Relaxed surfaces of ZnIn2Ag2S5 (I-42d)

Miller indices refer to the conventional cell with roughly a = 5.8 Å, c = 56.0 Å. A slab's termination, or an adsorbate's site, needn't be the most stable one. Unless it was free, the lattice is the bulk crystal's, which may come from another functional.

A (110) slab (24 Ag, 24 In, 60 S and 12 Zn atoms), relaxed in r2SCAN:
120
Lattice="8.1353 0 0 -4.0677 28.4041 0 0 0 24.6727" pbc="T T F"
S 1.993 10.002 6.64
S 1.991 21.586 6.612
S 6.096 4.081 6.8
S -2.009 27.52 6.992
S 6.115 9.831 7.231
S -2.002 15.378 7.212
S 2.092 15.422 7.227
S -1.989 21.404 7.234
S 2.028 4.019 7.426
S 2.04 27.317 7.419
In 0.088 10.969 7.65
Ag 3.92 11.046 7.71
In 0.122 22.535 7.705
Ag 3.935 22.542 7.734
In 4.195 5.08 7.782
In 4.131 16.531 7.801
Ag 0.031 16.659 7.812
Ag -0.189 5.226 7.908
Zn -3.956 28.189 7.905
Zn -0.088 28.235 7.939
Ag 1.995 8.781 8.808
Ag 1.993 20.325 8.761
Ag -2.093 26.111 9.046
Ag 6.115 3.018 9.07
S 3.974 18.611 9.069
S 3.986 7.092 9.172
S 0.039 12.898 9.156
Zn -1.975 14.158 9.173
Zn 2.043 14.172 9.161
In -2.063 19.931 9.206
S -0.052 24.443 9.233
In 6.048 8.465 9.279
S 4.095 12.948 9.312
S 0.044 18.62 9.334
In 2.045 25.777 9.35
S 4.102 24.401 9.398
In 1.973 2.712 9.507
S 0.019 7.15 9.464
S -0.07 1.335 9.59
S 4.086 1.4 9.626
Ag 4.053 16.976 11.058
S 2.128 9.939 11.191
Ag 0.034 11.4 11.24
S -1.98 15.506 11.152
S 1.981 15.471 11.158
In 0.016 17.005 11.245
S -2.058 21.366 11.242
S 2.123 21.367 11.174
Ag 0.034 22.831 11.219
Ag 4.072 5.734 11.33
S 6.061 9.961 11.28
In 4.088 11.461 11.302
S 6.152 4.231 11.393
In 4.103 22.858 11.362
S -2.028 27.203 11.427
S 2.006 27.165 11.431
Zn 4.073 0.047 11.547
Zn 8.106 0.012 11.541
S 2.015 4.217 11.489
In 0.024 5.698 11.496
Zn -2.028 14.249 13.125
Zn 2.005 14.214 13.132
S -0.028 12.963 13.241
S 4.074 13.001 13.246
S 4.049 18.419 13.183
In 2.058 19.9 13.177
In 2.069 8.656 13.31
S 0.051 18.433 13.28
Ag -2.029 19.936 13.343
In 6.117 2.803 13.428
S 4.043 7.164 13.431
S -0.041 24.163 13.393
Ag 2.068 25.602 13.433
In -2.013 25.663 13.371
S -0.053 1.269 13.514
S 4.122 1.304 13.521
S 0.089 7.165 13.499
Ag 6.136 8.629 13.454
S 4.162 24.141 13.481
Ag 2.019 2.774 13.615
S -2.015 15.602 15.046
S 1.964 15.537 15.082
In 4.007 16.914 15.166
S 2.053 21.352 15.209
S 6.145 4.418 15.339
S 2.069 10.199 15.274
In 0.011 11.575 15.323
S 6.049 10.241 15.44
In -0.053 22.667 15.394
S -2.007 27.15 15.36
In 4.039 5.729 15.466
S -2.116 21.294 15.501
S 2.073 27.1 15.517
Zn -4.059 28.374 15.512
Zn 0.059 28.36 15.5
S 1.94 4.409 15.603
Ag 4.009 11.909 15.627
Ag 0.014 17.22 15.602
Ag -0.041 6.122 15.912
Ag 4.029 22.983 15.865
Zn 6.013 14.033 16.734
Zn 2.145 13.987 16.768
Ag 1.844 19.428 16.764
In 2.097 2.329 16.871
Ag 6.132 2.457 16.861
Ag 1.901 8.34 16.939
In -1.906 19.282 16.891
In 6.224 8.333 16.967
Ag -2.181 25.248 16.963
In 2.122 25.171 17.022
S 4.062 18.221 17.247
S 0.006 13.115 17.254
S 0.058 1.219 17.445
S 4.113 7.202 17.439
S 0.014 24.033 17.442
S 4.1 1.176 17.461
S 4.092 13.318 17.68
S -0.005 18.283 17.873
S 4.027 24.204 18.032
S -0.043 7.384 18.061

A (105) slab (16 Ag, 16 In, 40 S and 8 Zn atoms), relaxed in r2SCAN with the first 35 atoms held:
80
Lattice="5.7525 0 0 -2.8763 31.8374 0 0 0 26.0139" pbc="T T F"
Zn 0 8.773 11.042
In 2.876 15.082 11.013
In 2.876 27.757 10.983
In 2.876 2.464 11.072
In 0 21.626 11.102
S 1.438 0.522 11.619
S 1.427 13.161 11.605
S 1.467 25.8 11.56
S 4.286 7.05 11.738
S -1.427 19.692 11.688
Ag 2.876 11.162 12.252
Ag 0 17.688 12.332
Zn 2.876 24.042 12.325
Ag 0 30.396 12.319
Ag 0 5.084 12.399
S 1.399 9.201 12.903
S -1.48 28.416 12.916
S 4.273 3.099 13.018
S 4.241 15.758 12.967
S 1.399 22.314 13.031
Ag 0 26.431 13.535
Ag 0 1.119 13.615
Zn 2.876 7.474 13.608
Ag 0 13.828 13.602
Ag 2.876 20.353 13.682
S 4.326 11.824 14.246
S -1.467 24.466 14.196
S 1.427 18.355 14.329
S 1.438 30.994 14.315
S 1.467 5.715 14.374
In 0 9.889 14.832
In 2.876 16.433 14.921
Zn 0 22.743 14.892
In 2.876 29.052 14.862
In 2.876 3.758 14.951
S 3.928 5.641 7.604
S 3.907 18.35 7.583
S 1.515 11.837 7.808
Ag -0.084 7.125 8.119
Ag -0.071 19.766 8.179
Ag 5.332 4.067 8.882
Ag -0.392 16.829 8.879
S 4.228 1.757 9.128
Zn 2.611 10.444 9.071
S 4.278 14.503 9.079
S 1.54 21.152 9.221
S -1.227 27.277 9.307
S 1.539 8.332 9.351
In 0.048 12.656 9.516
In 2.96 6.301 9.732
In 2.899 19.097 9.666
S 1.326 29.61 10.241
In 2.42 31.716 10.22
Zn -0.467 25.476 10.319
S 4.473 10.598 10.371
S 1.543 17.084 10.437
S 1.482 4.408 10.453
S -1.531 23.492 10.518
S 4.386 7.888 15.413
S 1.458 27.139 15.516
In 2.416 12.51 15.553
S 1.349 1.917 15.688
Zn -0.328 5.775 15.714
S -1.342 20.935 15.665
In -0.462 31.614 15.687
S 1.355 14.611 15.763
In 2.992 25.264 16.156
In 0.005 18.9 16.285
Ag 2.746 9.105 16.569
S 1.49 23.265 16.636
S 4.303 4.311 16.831
S -1.242 16.804 16.82
S -1.561 29.807 16.837
S 1.157 10.812 16.86
Zn 2.535 21.241 16.903
Ag -0.439 27.489 17.074
Ag 2.906 18.182 17.837
Ag -0.116 24.475 17.874
S 1.304 19.855 18.205
S -1.885 25.931 18.341

A (107) slab (24 Ag, 24 In, 60 S and 12 Zn atoms), relaxed in r2SCAN with the first 47 atoms held:
120
Lattice="5.7525 0 0 -2.8763 34.8162 0 0 0 28.347" pbc="T T F"
S 1.427 0.873 11.548
Zn 0 13.193 11.517
S 1.397 25.53 11.462
Ag 2.876 23.484 11.761
Ag 0 33.618 11.893
S 4.354 11.347 12.007
S 1.438 21.439 12.164
S -1.477 31.582 12.248
In 0 9.321 12.298
In 2.876 19.438 12.418
S 4.326 7.321 12.592
Zn 0 29.769 12.691
S 1.48 17.419 12.764
Ag 0 5.244 12.934
In 2.876 15.402 13.083
S -1.41 27.917 13.189
S 4.241 3.241 13.277
S 1.467 13.382 13.366
In 0 25.897 13.471
Ag 0 1.239 13.621
S -1.397 23.88 13.79
Zn 2.876 11.53 13.864
S 1.449 33.978 13.962
In 0 21.861 14.136
S 1.399 9.717 14.307
In 2.876 31.979 14.257
S -1.438 19.86 14.391
S 1.477 29.952 14.548
Ag 2.876 7.681 14.662
Ag 0 17.815 14.794
S 1.427 5.609 15.007
Zn 2.876 28.106 15.037
S 4.273 15.769 15.092
In 2.876 3.622 15.31
Ag 0 13.715 15.413
S 1.41 26.299 15.471
S 1.511 1.578 15.624
S 4.286 11.673 15.777
Ag 2.876 24.258 15.835
In 0 34.351 15.938
Zn 0 9.866 16.211
S 1.397 22.203 16.155
S -1.449 32.363 16.241
Ag 2.876 20.157 16.454
Ag 0 30.291 16.586
S 4.354 8.02 16.7
S 1.438 18.112 16.857
S 4.237 14.73 7.361
S 4.294 10.59 7.5
S 1.584 24.701 7.549
S -1.543 34.559 7.576
S 1.637 20.567 7.763
In -0.512 12.697 8.022
Ag 2.922 1.4 8.099
S 3.953 6.581 8.316
In 2.557 22.697 8.418
S 1.334 16.59 8.479
S -1.574 31 8.506
Ag -0.476 8.693 8.687
Zn -0.398 32.961 8.709
S -1.489 27.004 8.767
In 2.585 18.527 8.863
Zn 2.773 14.778 9.075
S 4.532 2.659 9.272
In -0.409 29.048 9.345
Ag -0.096 5.395 9.417
In 0.047 25.123 9.382
In 0.009 0.517 9.537
S 1.376 12.93 9.645
Ag 3.121 10.956 9.681
S -1.246 23.026 9.837
Ag 0.317 20.944 9.89
S 1.519 33.202 9.911
S 1.432 9.002 10.305
S -1.409 19.106 10.434
Zn 2.808 31.324 10.397
In 2.981 7.077 10.471
Ag 0.121 16.877 10.64
S 1.446 29.442 10.85
S 1.615 4.954 11.01
Ag 3.147 27.364 11.017
S 4.255 14.992 11.093
In 2.904 2.894 11.208
In -0.033 5.994 16.932
S -1.511 28.305 16.92
In 2.938 16.163 17.142
S 4.352 3.93 17.309
S 1.566 14.111 17.398
Zn -0.015 26.514 17.365
S -1.315 24.61 17.805
Ag 0.322 2.021 17.852
In 2.987 12.12 17.887
S 1.387 34.763 17.97
S 1.431 10.086 18.076
In 0.044 22.508 18.255
S -1.354 20.506 18.468
S 1.593 30.715 18.544
Ag -2.713 32.847 18.49
Zn 2.909 8.348 18.564
Ag 2.475 3.876 18.936
S 1.496 6.344 18.897
Ag -0.201 13.9 19.025
In 0.102 18.495 18.954
In 2.84 28.525 18.987
S -1.288 16.394 19.101
Zn 2.546 24.735 19.055
S 1.312 26.667 19.272
In 2.422 0.219 19.552
Ag -0.435 10.281 19.712
Zn -0.075 7.491 19.891
S 4.023 12.373 20.05
In -0.359 30.865 19.958
Ag 2.477 20.622 20.077
S 1.571 23.014 20.075
S 1.261 2.177 20.186
Ag 2.842 17.561 20.376
S -1.321 33.013 20.614
S 3.907 8.376 20.654
S -1.484 29.011 20.903
S 1.073 18.897 21.149

A (001) slab (8 Ag, 8 In, 20 S and 4 Zn atoms), relaxed in r2SCAN with the first 26 atoms held:
40
Lattice="5.7525 0 0 0 5.7525 0 0 0 42.8041" pbc="T T F"
In 2.876 2.876 12.816
Ag 0 0 12.866
S 1.511 1.438 14.301
S 4.241 4.314 14.301
Ag 0 2.876 15.736
In 2.876 0 15.786
S 4.326 1.397 17.233
S 1.427 4.356 17.233
In 0 0 18.694
Ag 2.876 2.876 18.724
S 1.399 1.41 20.179
S 4.354 4.343 20.179
Zn 2.876 0 21.402
Zn 0 2.876 21.402
S 4.286 1.477 22.625
S 1.467 4.275 22.625
Ag 0 0 24.08
In 2.876 2.876 24.11
S 1.48 1.449 25.571
S 4.273 4.303 25.571
In 2.876 0 27.018
Ag 0 2.876 27.068
S 4.314 1.365 28.503
S 1.438 4.388 28.503
Ag 2.876 2.876 29.938
In 0 0 29.989
Zn 0 0 8.282
S 1.417 1.588 8.36
S 4.336 4.164 8.36
Ag 2.876 0 9.747
In 0 2.876 9.951
S 4.3 1.454 11.365
S 1.452 4.298 11.365
S 1.419 1.418 31.444
S 4.334 4.335 31.444
In 0 2.876 32.858
Ag 2.876 0 33.073
S 4.328 1.6 34.447
S 1.425 4.153 34.447
Zn 0 0 34.468
